Relaxed structures: C2/c LuNbO4(110) on P42/mmc PtS(110)

2 cells of LuNbO4(110) on 2 of PtS(110), with [001] along [1-10]; the film is strained by +3.4% and −2.4% in the plane and +0.0% along its normal. The learned potential PET-MAD placed the film on the substrate, for up to three pairs of terminations. DFT then relaxed up to 6 Å on each side of the interface, with the rest of the substrate held and the rest of the film rigid, and the same atoms of each slab alone.

The interface (16 Lu, 16 Nb, 64 O, 36 Pt and 36 S atoms), relaxed in r2SCAN+rVV10:
168
Lattice="4.9164 0 0 0 12.2425 0 0 0 53.76" pbc="T T F"
S 4.713 1.291 7.132
S 0.184 4.382 7.141
Pt 3.301 5.682 7.065
S 4.713 7.412 7.132
S 0.184 10.503 7.141
Pt 3.301 11.803 7.065
Pt 3.748 2.947 8.394
Pt 3.748 9.069 8.394
Pt 1.136 6.05 8.5
Pt 1.136 12.171 8.5
S 2.417 1.513 9.671
S 2.509 4.539 9.689
S 2.417 7.635 9.671
S 2.509 10.661 9.689
Pt 1.247 3.052 10.918
Pt 3.706 6.115 10.876
Pt 1.247 9.173 10.918
Pt 3.706 12.236 10.876
S 0 1.53 12.121
S 0 4.591 12.121
S 0 7.652 12.121
S 0 10.712 12.121
Pt 1.229 0 13.35
Pt 3.687 3.061 13.35
Pt 1.229 6.121 13.35
Pt 3.687 9.182 13.35
S 2.458 1.53 14.579
S 2.458 4.591 14.579
S 2.458 7.652 14.579
S 2.458 10.712 14.579
Pt 3.687 0 15.808
Pt 1.229 3.061 15.808
Pt 3.687 6.121 15.808
Pt 1.229 9.182 15.808
S 0 1.53 17.037
S 0 4.591 17.037
S 0 7.652 17.037
S 0 10.712 17.037
Pt 1.229 0 18.266
Pt 3.687 3.061 18.266
Pt 1.229 6.121 18.266
Pt 3.687 9.182 18.266
S 2.458 1.53 19.495
S 2.458 4.591 19.495
S 2.458 7.652 19.495
S 2.458 10.712 19.495
Pt 3.687 0 20.725
Pt 1.229 3.061 20.725
Pt 3.687 6.121 20.725
Pt 1.229 9.182 20.725
S 0 1.53 21.954
S 0 4.591 21.954
S 0 7.652 21.954
S 0 10.712 21.954
Pt 3.696 3.063 23.148
Pt 1.23 0.006 23.19
Pt 1.231 6.137 23.177
Pt 3.662 9.195 23.201
S 2.443 1.562 24.387
S 2.547 4.638 24.352
S 2.365 7.703 24.436
S 2.454 10.741 24.456
Pt 1.28 3.179 25.542
Pt 3.732 6.219 25.605
Pt 3.678 0.096 25.676
Pt 1.1 9.261 25.665
S 4.907 1.748 26.828
S 0.367 4.915 26.78
S 4.571 7.838 26.887
S 4.818 10.78 26.922
Pt 3.224 9.45 27.841
Pt 4.099 3.496 28.052
O 3.089 1.947 28.99
O 1.457 8.559 29.024
Lu 4.621 0.353 29.249
Lu 2.377 6.537 29.16
O 1.502 4.482 29.626
O 3.961 5.114 29.578
O 3.581 10.629 29.61
O 1.089 11.121 29.953
Nb 0.076 9.236 30.133
Nb 2.25 2.946 30.34
O 3.745 7.81 30.424
O 0.882 1.669 30.527
O 1.297 6.621 30.992
O 3.522 0.494 31.124
Nb 0.071 5.207 31.197
Nb 2.419 11.235 31.341
O 3.518 3.215 31.727
O 1.078 9.285 31.768
O 1.049 3.832 32.117
O 3.521 9.927 32.175
O 3.735 5.817 32.433
Lu 2.575 7.8 32.471
Lu 4.912 1.63 32.552
O 1.221 11.936 32.579
O 1.408 6.194 33.645
O 3.852 0.034 33.685
Lu 2.617 4.25 33.667
Lu 0.151 10.334 33.702
O 1.58 2.031 34.079
O 4.032 8.136 34.098
O 4.038 2.652 34.391
O 1.579 8.773 34.391
Nb 2.668 0.697 34.917
Nb 0.21 6.819 34.917
O 3.899 5.448 35.208
O 1.441 11.569 35.208
O 1.506 4.226 35.606
O 3.965 10.347 35.606
Nb 0.292 2.845 35.899
Nb 2.75 8.967 35.899
O 3.842 0.903 36.42
O 1.384 7.024 36.42
O 1.396 1.538 36.737
O 3.854 7.66 36.737
Lu 2.793 5.45 37.134
Lu 0.335 11.571 37.134
O 4.017 3.485 37.162
O 1.558 9.607 37.162
Lu 2.9 1.92 38.323
O 1.677 3.885 38.292
Lu 0.441 8.041 38.323
O 4.135 10.007 38.292
O 4.3 5.827 38.727
O 1.842 11.949 38.727
O 4.313 0.352 39.032
O 1.855 6.474 39.032
Nb 0.486 4.519 39.559
Nb 2.944 10.64 39.559
O 4.174 3.149 39.849
O 1.716 9.27 39.849
O 1.782 1.926 40.248
O 4.24 8.048 40.248
Nb 0.567 0.546 40.541
Nb 3.026 6.667 40.541
O 1.66 4.725 41.062
O 4.118 10.846 41.062
O 4.129 5.36 41.378
O 1.671 11.482 41.378
O 4.277 1.188 41.766
Lu 3.103 3.15 41.798
O 1.819 7.309 41.766
Lu 0.645 9.271 41.798
O 1.995 1.589 42.992
Lu 0.719 5.711 42.972
O 4.453 7.711 42.992
Lu 3.177 11.832 42.972
O 4.646 3.576 43.358
O 2.188 9.697 43.358
O 2.166 4.193 43.828
O 4.624 10.314 43.828
Nb 0.852 2.322 44.257
Nb 3.31 8.444 44.257
O 4.586 0.831 44.366
O 2.128 6.952 44.366
O 4.66 5.659 45.06
O 2.202 11.78 45.06
Nb 3.315 4.327 45.391
Nb 0.856 10.449 45.391
O 2.025 2.4 45.734
O 4.483 8.521 45.734
O 4.435 2.932 46.03
O 1.977 9.053 46.03
Lu 3.533 0.873 46.118
Lu 1.075 6.994 46.118
O 2.395 5.288 46.659
O 4.853 11.409 46.659

The strained slab of C2/c LuNbO4(110) alone (16 Lu, 16 Nb and 64 O atoms), relaxed in r2SCAN+rVV10:
96
Lattice="4.9164 0 0 0 12.2425 0 0 0 32" pbc="T T F"
O 3.326 2.119 7.152
O 0.868 8.241 7.152
Lu 4.63 0.397 7.666
Lu 2.172 6.519 7.666
O 1.279 4.471 7.759
O 3.736 10.593 7.759
O 3.683 5.007 8.049
O 1.224 11.127 8.049
Nb 2.386 3.064 8.415
Nb 4.844 9.186 8.415
O 1.033 1.724 8.71
O 3.491 7.846 8.71
O 3.587 0.454 9.403
O 1.129 6.575 9.403
Nb 4.858 5.074 9.521
Nb 2.4 11.195 9.521
O 3.552 3.211 9.959
O 1.094 9.332 9.959
O 1.077 3.803 10.393
O 3.535 9.925 10.394
Lu 0.068 1.68 10.788
O 3.706 5.82 10.775
Lu 2.526 7.801 10.788
O 1.248 11.941 10.775
O 3.887 0.076 11.968
Lu 2.602 4.246 11.952
O 1.429 6.198 11.968
Lu 0.144 10.368 11.952
O 1.582 2.047 12.358
O 4.04 8.168 12.358
O 4.042 2.673 12.661
O 1.584 8.794 12.661
Nb 2.673 0.718 13.188
Nb 0.215 6.839 13.188
O 3.903 5.469 13.478
O 1.445 11.59 13.478
O 1.511 4.247 13.877
O 3.969 10.368 13.877
Nb 0.296 2.866 14.169
Nb 2.755 8.988 14.169
O 3.847 0.924 14.691
O 1.389 7.045 14.691
O 1.4 1.559 15.007
O 3.858 7.681 15.007
O 4.021 3.506 15.432
Lu 2.797 5.471 15.405
O 1.563 9.627 15.432
Lu 0.339 11.592 15.405
Lu 2.904 1.941 16.593
O 1.681 3.906 16.562
Lu 0.446 8.062 16.593
O 4.139 10.027 16.562
O 4.305 5.848 16.997
O 1.846 11.97 16.997
O 4.317 0.373 17.303
O 1.859 6.495 17.303
Nb 0.49 4.54 17.829
Nb 2.948 10.661 17.829
O 4.179 3.169 18.12
O 1.72 9.291 18.12
O 1.786 1.947 18.518
O 4.244 8.069 18.518
Nb 0.572 0.567 18.811
Nb 3.03 6.688 18.811
O 1.664 4.746 19.332
O 4.122 10.867 19.332
O 4.134 5.381 19.649
O 1.675 11.502 19.649
O 4.281 1.209 20.037
O 1.823 7.33 20.037
Lu 3.107 3.171 20.069
Lu 0.649 9.292 20.069
Lu 0.723 5.732 21.242
Lu 3.181 11.853 21.242
O 2 1.61 21.262
O 4.458 7.731 21.262
O 4.651 3.596 21.628
O 2.193 9.718 21.628
O 2.171 4.213 22.098
O 4.629 10.335 22.098
Nb 0.856 2.343 22.528
Nb 3.314 8.465 22.528
O 4.59 0.852 22.637
O 2.132 6.973 22.637
O 4.665 5.679 23.33
O 2.207 11.801 23.33
Nb 3.319 4.348 23.661
Nb 0.861 10.469 23.661
O 2.03 2.42 24.005
O 4.488 8.542 24.005
O 4.44 2.952 24.301
O 1.982 9.073 24.301
Lu 3.538 0.894 24.389
Lu 1.079 7.015 24.389
O 2.399 5.309 24.929
O 4.857 11.43 24.929
